Relaxed point defects in HfTi4N6 (Cmcm)

Each is one defect in a periodic cell, named by the atoms that it adds and removes. Nearby atoms may have rearranged, and its site needn't be the most stable one. Unless it was free, the lattice is the bulk crystal's, which may come from another functional.

Se in place of one N atom (Hf10N59SeTi40), relaxed in r2SCAN:
110
Lattice="-7.4059 -4.9146 0 7.4059 -4.9146 0 0 0 15.1678" pbc="T T T"
Ti -1.49 -8.489 0.625
Ti 1.49 -8.489 0.625
Ti -2.946 -3.579 0.666
Ti 0 -3.596 0.67
Ti 2.946 -3.579 0.666
N 0 -7.187 1.238
N -1.486 -2.246 1.19
N 1.486 -2.246 1.19
N -2.989 -7.179 1.252
N 2.989 -7.179 1.252
Ti 0 -0.829 1.643
Ti -4.456 -5.955 2.032
Ti -1.48 -5.978 1.976
Ti 1.48 -5.978 1.976
Ti 4.456 -5.955 2.032
N 0 -4.558 2.446
N -5.908 -4.478 2.428
N 5.908 -4.478 2.428
N -2.999 -4.558 2.45
N 2.999 -4.558 2.45
Hf 0 -8.423 3.792
N -4.462 -6.856 3.792
N 4.462 -6.856 3.792
N -1.466 -6.791 3.792
N 1.466 -6.791 3.792
Hf -1.558 -3.7 3.792
Hf 1.558 -3.7 3.792
Hf -4.473 -3.462 3.792
Hf 4.473 -3.462 3.792
Se 0 -1.748 3.792
N -2.999 -4.558 5.134
N 0 -4.558 5.138
N 2.999 -4.558 5.134
N -5.908 -4.478 5.156
N 5.908 -4.478 5.156
Ti -4.456 -5.955 5.552
Ti -1.48 -5.978 5.608
Ti 1.48 -5.978 5.608
Ti 4.456 -5.955 5.552
Ti 0 -0.829 5.941
N -2.989 -7.179 6.332
N 0 -7.187 6.346
N 2.989 -7.179 6.332
N -1.486 -2.246 6.394
N 1.486 -2.246 6.394
Ti -2.946 -3.579 6.918
Ti 0 -3.596 6.914
Ti 2.946 -3.579 6.918
Ti -1.49 -8.489 6.959
Ti 1.49 -8.489 6.959
N -4.441 -4.902 7.628
N -1.479 -4.913 7.602
N 1.479 -4.913 7.602
N 4.441 -4.902 7.628
N 0 -9.764 7.726
Ti -2.959 -6.233 8.305
Ti 0 -6.229 8.31
Ti 2.959 -6.233 8.305
Ti -1.482 -1.32 8.324
Ti 1.482 -1.32 8.324
N -1.495 -7.529 8.929
N 1.495 -7.529 8.929
N -2.97 -2.648 8.902
N 0 -2.638 8.923
N 2.97 -2.648 8.902
Ti 0 -8.834 9.598
Ti -4.441 -3.901 9.634
Ti -1.482 -3.904 9.635
Ti 1.482 -3.904 9.635
Ti 4.441 -3.901 9.634
N -5.907 -5.303 10.097
N -2.964 -5.304 10.073
N 0 -5.301 10.076
N 2.964 -5.304 10.073
N 5.907 -5.303 10.097
N 0 -7.932 11.376
Hf -4.442 -6.375 11.376
Hf -1.475 -6.407 11.376
Hf 1.475 -6.407 11.376
Hf 4.442 -6.375 11.376
N -4.437 -3.035 11.376
N -1.485 -3.033 11.376
N 1.485 -3.033 11.376
N 4.437 -3.035 11.376
Hf 0 -1.461 11.376
N -5.907 -5.303 12.655
N -2.964 -5.304 12.678
N 0 -5.301 12.676
N 2.964 -5.304 12.678
N 5.907 -5.303 12.655
Ti -4.441 -3.901 13.118
Ti -1.482 -3.904 13.117
Ti 1.482 -3.904 13.117
Ti 4.441 -3.901 13.118
Ti 0 -8.834 13.154
N -1.495 -7.529 13.823
N 1.495 -7.529 13.823
N 0 -2.638 13.829
N -2.97 -2.648 13.85
N 2.97 -2.648 13.85
Ti -2.959 -6.233 14.446
Ti 0 -6.229 14.442
Ti 2.959 -6.233 14.446
Ti -1.482 -1.32 14.428
Ti 1.482 -1.32 14.428
N 0 -9.764 15.026
N -4.441 -4.902 15.123
N 4.441 -4.902 15.123
N -1.479 -4.913 15.15
N 1.479 -4.913 15.15
